Relaxed crystal structures

LuPdSn (P-62m), relaxed in PBEsol:
{"group": "P-62m", "cell": {"a": 7.454, "c": 3.798}, "sites": [["Lu", "3f", 0.4022, 0, 0], ["Pd", "1a", 0, 0, 0], ["Pd", "2d", "1/3", "2/3", 0.5], ["Sn", "3g", 0.7364, 0, 0.5]]}

CePdHg (P-62m), relaxed in r2SCAN:
{"group": "P-62m", "cell": {"a": 7.802, "c": 3.954}, "sites": [["Ce", "3f", 0.4006, 0, 0], ["Pd", "1a", 0, 0, 0], ["Pd", "2d", "1/3", "2/3", 0.5], ["Hg", "3g", 0.7384, 0, 0.5]]}
